Relaxed structures from a DFT study of Cu on Ga's site at the Ga core of the 30° Shockley partial in GaAs (F-43m)

They can include metastable forms and reference structures, such as a clean host or a free molecule. Learned potentials proposed many of the starting structures, and made any amorphous part.

The defect in the dipole's cell (As288CuGa287, charge +1, net moment 1 μB), relaxed in r2SCAN:
576
Lattice="21.4436 -19.6645 0.9696 20.3312 19.6645 -0.8532 0 0 16.0337" pbc="T T T"
As 12.493 9.41 -0.358
Ga 28.724 10.213 -0.283
As 17.194 6.135 -0.181
Ga 26.454 6.939 -0.199
As 19.487 9.397 -0.166
As 26.425 9.388 -0.208
Ga 14.827 10.219 -0.236
Ga 21.803 10.209 -0.159
As 14.852 12.683 -0.215
Ga 24.114 13.478 -0.154
As 21.912 2.851 -0.061
Ga 17.259 3.684 -0.113
Ga 24.215 3.67 -0.086
As 24.15 6.122 -0.145
Ga 19.514 6.944 -0.148
As 21.804 12.663 -0.129
Ga 17.185 13.492 -0.14
As 17.247 15.95 -0.058
As 24.137 15.931 -0.083
Ga 19.581 16.78 -0.03
As 12.969 -0.459 0.143
As 19.729 -0.415 0.075
Ga 15.214 0.413 0.057
Ga 22.032 0.4 0.063
Ga 12.988 -2.92 0.287
Ga 26.867 -2.855 0.254
As 29.296 -6.931 0.407
As 31.646 -3.564 0.413
Ga 10.73 -6.309 0.467
Ga 31.62 -6.055 0.505
As 10.758 -3.899 0.473
As 8.394 -7.016 0.595
Ga 6.101 -2.903 0.715
Ga 34.014 -2.796 0.802
As 6.14 -0.428 0.854
Ga 3.903 0.443 0.958
As 41.22 -0.421 1.093
As 34.259 -0.339 1.124
Ga 38.93 0.416 1.152
As 4.223 2.885 1.196
Ga 6.584 3.686 1.263
As 6.639 6.144 1.368
Ga 34.499 3.753 1.459
As 34.535 6.195 1.517
Cu 32.22 0.562 1.642
Ga 8.983 6.928 1.558
Ga 11.327 10.253 1.62
As 11.428 2.808 1.683
As 32.244 2.9 1.653
As 13.689 6.131 1.723
Ga 29.915 6.977 1.679
As 29.896 9.42 1.699
As 9.583 -0.625 1.761
Ga 13.743 3.674 1.8
Ga 27.668 3.686 1.844
As 27.621 6.138 1.799
Ga 16.016 6.948 1.807
As 15.999 9.406 1.782
As 22.959 9.39 1.842
Ga 18.325 10.215 1.835
Ga 25.268 10.202 1.804
As 25.262 12.652 1.831
As 18.432 2.857 1.916
As 25.379 2.852 1.924
Ga 20.743 3.672 1.928
As 20.678 6.124 1.865
Ga 22.989 6.937 1.857
As 18.338 12.672 1.865
Ga 20.659 13.488 1.886
Ga 23.027 16.774 1.95
Ga 25.533 0.4 2.036
As 20.71 15.944 1.965
As 16.278 -0.416 2.117
As 23.229 -0.419 2.067
As 30.17 -0.334 2.098
Ga 11.766 0.394 2.075
Ga 18.575 0.408 2.076
As 18.739 -16.784 2.19
Ga 21.052 -15.954 2.164
As 21.112 -13.499 2.244
As 21.046 -3.684 2.196
Ga 16.41 -2.869 2.219
Ga 23.359 -2.871 2.202
Ga 16.512 -12.668 2.298
Ga 23.433 -12.681 2.257
As 16.505 -10.218 2.328
As 23.454 -10.224 2.288
Ga 18.816 -9.404 2.287
Ga 25.779 -9.411 2.335
As 18.791 -6.952 2.273
As 25.773 -6.951 2.312
Ga 14.157 -6.161 2.349
Ga 21.104 -6.137 2.26
As 14.117 -3.707 2.306
As 28.067 -3.666 2.297
Ga 30.387 -2.784 2.348
Ga 28.1 -6.13 2.385
Ga 9.557 -3.013 2.404
As 30.449 -10.258 2.487
Ga 11.877 -9.445 2.461
As 11.862 -7.003 2.492
As 32.788 -6.931 2.539
Ga 7.234 -6.205 2.611
Ga 35.125 -6.139 2.741
As 7.252 -3.76 2.664
Ga 7.495 0.413 2.741
As 35.175 -3.668 2.814
Ga 37.533 -2.877 2.92
As 2.835 -0.425 2.968
Ga 0.553 0.422 3.024
As 37.731 -0.417 3.129
Ga 35.45 0.449 3.128
As 7.798 2.826 3.256
As 35.628 2.899 3.432
Ga 33.383 6.977 3.545
Ga 10.172 3.585 3.609
Ga 31.07 3.753 3.622
As 10.165 6.071 3.595
As 31.07 6.194 3.671
Ga 12.493 6.93 3.701
As 12.493 9.407 3.651
Ga 28.736 10.218 3.716
As 14.927 2.854 3.848
As 17.189 6.127 3.827
Ga 26.458 6.949 3.805
As 19.488 9.395 3.841
As 26.43 9.398 3.798
Ga 14.823 10.226 3.77
Ga 21.806 10.21 3.849
As 14.841 12.695 3.791
As 21.915 2.853 3.943
As 28.811 2.881 3.863
Ga 17.252 3.672 3.899
Ga 24.214 3.673 3.918
As 24.155 6.125 3.86
Ga 19.51 6.94 3.861
As 21.816 12.667 3.878
Ga 17.176 13.493 3.868
Ga 24.13 13.486 3.852
As 24.182 15.945 3.922
Ga 28.908 0.428 4.008
As 17.231 15.951 3.95
Ga 19.562 16.777 3.979
As 19.766 -0.419 4.071
As 26.642 -0.425 4.095
Ga 15.057 0.409 4.09
Ga 22.059 0.402 4.055
As 22.189 -16.782 4.162
Ga 17.603 -15.95 4.213
Ga 24.518 -15.952 4.177
As 17.577 -3.692 4.219
As 24.534 -3.69 4.231
Ga 19.879 -2.87 4.19
As 12.733 -0.438 4.198
As 17.647 -13.496 4.289
As 24.586 -13.498 4.265
Ga 19.959 -12.677 4.257
Ga 26.918 -12.688 4.331
As 19.969 -10.222 4.288
Ga 15.349 -9.418 4.345
Ga 22.286 -9.408 4.289
As 15.327 -6.969 4.338
As 22.268 -6.954 4.273
Ga 17.631 -6.144 4.279
Ga 24.589 -6.145 4.301
Ga 12.941 -2.887 4.298
Ga 26.855 -2.874 4.266
As 13.048 -10.251 4.431
As 26.949 -10.226 4.353
As 29.291 -6.94 4.417
As 31.634 -3.604 4.418
Ga 29.282 -9.415 4.464
Ga 10.671 -6.146 4.483
Ga 31.621 -6.089 4.513
As 10.638 -3.666 4.496
As 8.385 -6.998 4.6
Ga 6.171 -2.905 4.716
Ga 33.995 -2.87 4.823
As 6.418 -0.441 4.812
Ga 4.092 0.415 4.93
As 34.277 -0.409 5.149
As 41.14 -0.422 5.108
Ga 38.852 0.424 5.166
As 4.252 2.872 5.195
Ga 6.6 3.675 5.257
As 6.648 6.137 5.365
Ga 34.539 3.763 5.473
As 34.533 6.199 5.538
Ga 32.187 0.658 5.583
Ga 8.988 6.927 5.56
Ga 11.327 10.249 5.63
As 11.388 2.784 5.714
As 32.214 3.04 5.668
As 13.677 6.114 5.736
Ga 29.906 6.98 5.696
As 29.894 9.422 5.703
Ga 13.724 3.65 5.818
As 27.612 6.145 5.808
Ga 16.008 6.939 5.813
As 15.995 9.4 5.784
As 22.959 9.386 5.85
Ga 18.323 10.21 5.84
Ga 25.267 10.197 5.814
As 25.257 12.645 5.845
As 18.438 2.857 5.921
As 25.364 2.855 5.935
Ga 20.747 3.671 5.935
Ga 27.648 3.698 5.861
As 20.68 6.123 5.872
Ga 22.991 6.935 5.864
As 18.34 12.668 5.866
Ga 20.662 13.487 5.887
Ga 23.034 16.781 5.941
Ga 18.594 0.408 6.049
As 20.716 15.944 5.959
As 16.303 -0.422 6.064
As 23.187 -0.425 6.09
As 30.108 -0.415 6.062
Ga 25.471 0.404 6.071
As 18.722 -16.783 6.206
Ga 21.04 -15.952 6.176
As 21.039 -3.688 6.211
Ga 16.411 -2.874 6.212
Ga 23.349 -2.875 6.215
As 21.104 -13.498 6.254
Ga 16.509 -12.664 6.31
Ga 23.425 -12.677 6.268
As 16.504 -10.217 6.343
As 23.45 -10.222 6.297
Ga 18.814 -9.404 6.299
Ga 25.776 -9.412 6.346
As 18.787 -6.953 6.288
As 25.77 -6.954 6.322
Ga 14.161 -6.165 6.343
Ga 21.099 -6.14 6.272
As 14.119 -3.712 6.283
As 28.061 -3.675 6.312
Ga 11.629 0.383 6.272
Ga 11.876 -9.45 6.435
As 11.865 -7.009 6.432
Ga 28.098 -6.138 6.398
Ga 30.4 -2.864 6.374
As 30.45 -10.262 6.494
As 32.787 -6.938 6.554
Ga 7.228 -6.218 6.629
Ga 9.525 -3.012 6.621
As 7.227 -3.778 6.709
Ga 35.124 -6.142 6.761
As 35.163 -3.674 6.848
Ga 37.521 -2.879 6.931
As 2.867 -0.417 6.902
Ga 7.356 0.433 6.941
Ga 0.576 0.422 6.971
As 37.671 -0.415 7.153
As 9.52 -0.619 7.251
Ga 35.378 0.456 7.271
As 7.762 2.852 7.284
As 35.602 2.906 7.47
Ga 10.151 3.602 7.631
As 10.156 6.082 7.607
Ga 33.374 7 7.566
Ga 31.047 3.767 7.729
As 31.063 6.204 7.688
Ga 12.489 6.932 7.711
As 12.494 9.406 7.66
Ga 28.725 10.211 7.723
As 17.195 6.135 7.834
Ga 26.452 6.941 7.824
As 19.487 9.396 7.849
As 26.425 9.389 7.809
Ga 14.827 10.219 7.777
As 14.852 12.682 7.795
As 14.949 2.852 7.856
As 28.793 2.888 7.868
Ga 17.261 3.683 7.904
Ga 24.211 3.672 7.937
As 24.149 6.122 7.872
Ga 19.515 6.943 7.868
Ga 21.804 10.207 7.858
As 21.805 12.662 7.886
Ga 17.185 13.49 7.871
Ga 24.115 13.476 7.861
As 17.248 15.947 7.946
As 24.139 15.93 7.931
Ga 28.92 0.448 8.033
As 21.909 2.851 7.956
Ga 19.581 16.78 7.979
As 19.723 -0.416 8.091
As 26.65 -0.422 8.075
Ga 15.217 0.413 8.074
Ga 22.023 0.4 8.079
As 22.197 -16.784 8.159
Ga 17.588 -15.953 8.23
Ga 24.526 -15.956 8.174
As 17.561 -3.685 8.23
As 24.533 -3.691 8.239
Ga 19.866 -2.867 8.201
As 12.972 -0.458 8.159
As 17.64 -13.498 8.302
As 24.589 -13.501 8.264
Ga 19.953 -12.68 8.268
Ga 26.923 -12.698 8.333
As 19.968 -10.226 8.298
Ga 22.285 -9.41 8.299
As 15.313 -6.959 8.35
As 22.268 -6.956 8.282
Ga 17.62 -6.138 8.29
Ga 24.588 -6.145 8.31
Ga 12.989 -2.92 8.303
Ga 26.85 -2.871 8.28
As 13.029 -10.218 8.442
As 26.95 -10.234 8.36
Ga 15.339 -9.409 8.356
As 29.291 -6.945 8.429
As 31.643 -3.605 8.449
Ga 29.283 -9.419 8.473
Ga 10.731 -6.31 8.482
Ga 31.62 -6.089 8.526
As 10.759 -3.9 8.489
As 8.395 -7.018 8.605
Ga 6.102 -2.904 8.73
Ga 34.002 -2.807 8.859
As 6.144 -0.43 8.867
Ga 3.908 0.442 8.968
As 41.207 -0.419 9.088
Ga 38.913 0.417 9.141
As 34.14 -0.358 9.245
As 4.225 2.884 9.211
Ga 6.586 3.685 9.28
As 6.639 6.142 9.385
Ga 34.486 3.757 9.514
As 34.528 6.194 9.547
Ga 8.983 6.927 9.576
Ga 11.328 10.249 9.639
As 11.429 2.808 9.7
As 32.189 2.996 9.703
As 13.689 6.131 9.741
Ga 29.899 7.006 9.705
As 29.891 9.44 9.713
As 9.583 -0.625 9.778
Ga 13.744 3.674 9.818
As 27.617 6.139 9.82
Ga 16.016 6.947 9.822
As 15.999 9.405 9.795
Ga 18.325 10.214 9.85
Ga 25.269 10.202 9.823
As 25.262 12.652 9.848
As 18.433 2.858 9.934
As 25.374 2.855 9.947
Ga 20.744 3.672 9.948
Ga 27.666 3.686 9.901
As 20.678 6.125 9.883
Ga 22.99 6.937 9.877
As 22.96 9.39 9.859
As 18.339 12.671 9.878
Ga 20.66 13.488 9.9
As 30.033 -0.411 10.032
As 20.711 15.944 9.975
Ga 23.027 16.774 9.962
As 16.28 -0.415 10.136
As 23.207 -0.423 10.089
Ga 11.767 0.394 10.092
Ga 18.578 0.41 10.097
Ga 25.499 0.403 10.073
As 18.732 -16.787 10.206
Ga 21.047 -15.956 10.178
As 21.041 -3.686 10.214
Ga 16.41 -2.867 10.236
Ga 23.352 -2.873 10.223
As 21.108 -13.502 10.26
Ga 16.502 -12.665 10.321
Ga 23.429 -12.685 10.274
As 16.503 -10.217 10.347
As 23.45 -10.229 10.306
Ga 18.813 -9.404 10.305
As 18.789 -6.952 10.291
As 25.765 -6.96 10.33
Ga 21.1 -6.139 10.278
As 14.118 -3.704 10.323
As 28.046 -3.685 10.321
Ga 25.774 -9.417 10.352
Ga 14.157 -6.157 10.367
Ga 28.089 -6.142 10.406
Ga 9.557 -3.014 10.421
Ga 30.364 -2.831 10.367
Ga 32.165 0.655 10.407
As 30.449 -10.261 10.506
Ga 11.877 -9.44 10.481
As 11.863 -6.999 10.509
As 32.793 -6.939 10.562
Ga 7.235 -6.208 10.626
As 7.252 -3.762 10.68
Ga 35.134 -6.151 10.76
As 35.194 -3.692 10.835
Ga 7.493 0.411 10.758
Ga 37.55 -2.888 10.931
As 2.838 -0.426 10.973
Ga 0.557 0.423 11.021
As 37.789 -0.433 11.131
Ga 35.509 0.376 11.207
As 7.798 2.825 11.273
As 35.622 2.86 11.456
Ga 10.171 3.584 11.626
As 10.164 6.071 11.613
Ga 33.381 6.992 11.574
Ga 31.083 3.848 11.722
As 31.053 6.261 11.701
Ga 12.492 6.931 11.72
As 12.494 9.407 11.671
Ga 28.734 10.223 11.74
As 17.189 6.129 11.845
Ga 26.46 6.949 11.831
As 26.43 9.399 11.818
Ga 14.826 10.219 11.788
As 14.848 12.682 11.808
As 14.927 2.854 11.866
As 28.843 2.862 11.882
Ga 17.252 3.674 11.917
Ga 24.217 3.672 11.946
As 24.157 6.125 11.881
Ga 19.51 6.942 11.879
As 19.488 9.397 11.858
Ga 21.805 10.212 11.867
As 21.815 12.669 11.894
Ga 17.181 13.487 11.885
Ga 24.129 13.488 11.869
As 24.179 15.947 11.938
As 21.917 2.854 11.964
As 17.241 15.942 11.965
Ga 19.569 16.775 11.993
As 19.768 -0.416 12.095
As 26.633 -0.422 12.108
Ga 15.058 0.41 12.108
Ga 22.061 0.404 12.086
Ga 28.918 0.384 12.064
As 22.19 -16.782 12.173
Ga 17.584 -15.957 12.229
Ga 24.519 -15.952 12.191
As 17.578 -3.689 12.237
As 24.53 -3.692 12.249
Ga 19.879 -2.868 12.21
As 12.734 -0.437 12.215
As 17.644 -13.501 12.305
As 24.588 -13.497 12.28
Ga 19.955 -12.68 12.273
Ga 26.919 -12.686 12.348
As 19.968 -10.224 12.305
Ga 22.284 -9.409 12.306
As 22.266 -6.955 12.291
Ga 17.633 -6.14 12.297
Ga 24.586 -6.145 12.319
Ga 12.941 -2.886 12.316
Ga 26.847 -2.868 12.292
As 26.952 -10.224 12.37
Ga 15.352 -9.409 12.364
As 15.329 -6.962 12.355
As 29.298 -6.934 12.434
As 31.66 -3.581 12.433
As 13.052 -10.239 12.451
Ga 29.285 -9.408 12.481
Ga 10.671 -6.143 12.501
Ga 31.627 -6.066 12.525
As 10.638 -3.664 12.514
As 8.384 -6.995 12.62
Ga 6.169 -2.907 12.733
Ga 34.048 -2.844 12.842
As 6.413 -0.441 12.828
Ga 4.086 0.416 12.945
Ga 32.267 0.649 12.903
As 41.18 -0.426 13.114
As 34.405 -0.429 13.238
Ga 38.908 0.422 13.167
As 4.25 2.873 13.211
Ga 6.599 3.676 13.273
As 6.649 6.138 13.381
Ga 34.522 3.753 13.486
As 34.542 6.193 13.552
Ga 8.988 6.929 13.577
Ga 11.326 10.259 13.647
As 11.387 2.785 13.732
As 32.239 2.979 13.662
Ga 29.902 6.998 13.732
As 29.892 9.436 13.733
Ga 13.724 3.65 13.835
As 13.677 6.114 13.754
As 27.618 6.136 13.827
Ga 16.008 6.939 13.832
As 15.996 9.399 13.805
Ga 25.267 10.199 13.832
As 18.437 2.858 13.94
Ga 27.675 3.681 13.87
As 20.68 6.125 13.89
Ga 22.991 6.937 13.882
As 22.958 9.388 13.868
Ga 18.323 10.211 13.859
As 25.256 12.647 13.863
As 18.34 12.669 13.888
Ga 20.661 13.489 13.906
As 30.262 -0.337 14.03
As 25.381 2.854 13.955
Ga 20.747 3.673 13.954
As 20.715 15.945 13.98
Ga 23.032 16.781 13.96
As 16.303 -0.421 14.083
As 23.208 -0.42 14.116
Ga 18.594 0.409 14.069
Ga 25.502 0.403 14.104
As 18.73 -16.781 14.213
Ga 21.043 -15.95 14.187
As 21.043 -3.685 14.229
Ga 16.412 -2.873 14.229
Ga 23.354 -2.871 14.234
As 21.109 -13.496 14.269
Ga 16.51 -12.661 14.325
Ga 23.428 -12.674 14.283
As 23.454 -10.218 14.313
Ga 18.817 -9.401 14.315
As 18.79 -6.95 14.304
As 25.778 -6.946 14.337
Ga 21.102 -6.137 14.289
As 14.12 -3.71 14.301
As 28.081 -3.656 14.321
Ga 11.627 0.383 14.289
As 16.508 -10.214 14.359
Ga 25.78 -9.405 14.362
Ga 14.162 -6.162 14.36
Ga 28.105 -6.118 14.409
Ga 30.406 -2.776 14.356
As 30.451 -10.258 14.511
Ga 11.876 -9.444 14.453
As 11.866 -7.004 14.45
As 32.787 -6.925 14.571
Ga 7.228 -6.218 14.65
Ga 9.524 -3.011 14.638
As 7.226 -3.777 14.728
Ga 35.131 -6.153 14.777
As 35.19 -3.694 14.858
Ga 37.542 -2.883 14.948
As 2.868 -0.416 14.924
Ga 0.578 0.424 14.997
Ga 7.351 0.432 14.958
As 37.791 -0.428 15.163
As 9.517 -0.618 15.268
Ga 35.527 0.43 15.252
As 7.76 2.852 15.301
As 35.632 2.896 15.466
Ga 10.149 3.603 15.648
As 10.155 6.083 15.623
Ga 33.376 6.998 15.571
Ga 31.106 3.719 15.716
As 31.079 6.175 15.7
Ga 12.488 6.934 15.727
As 14.948 2.852 15.872
As 28.83 2.878 15.879
Ga 29.055 0.434 16.049
As 26.737 -0.406 16.091
As 22.196 -16.781 16.176
Ga 24.526 -15.954 16.191
Ga 17.598 -15.949 16.24
As 17.563 -3.685 16.248
Ga 19.868 -2.866 16.218
As 17.652 -13.495 16.313
As 24.591 -13.499 16.281
Ga 19.962 -12.676 16.283
Ga 26.925 -12.694 16.35
As 19.975 -10.221 16.314
Ga 22.291 -9.405 16.316
As 22.276 -6.95 16.299
Ga 17.621 -6.138 16.306
Ga 24.596 -6.136 16.325
As 24.547 -3.681 16.254
As 26.954 -10.228 16.376
Ga 15.341 -9.41 16.371
As 15.314 -6.959 16.366
As 13.031 -10.219 16.457
Ga 29.286 -9.409 16.488
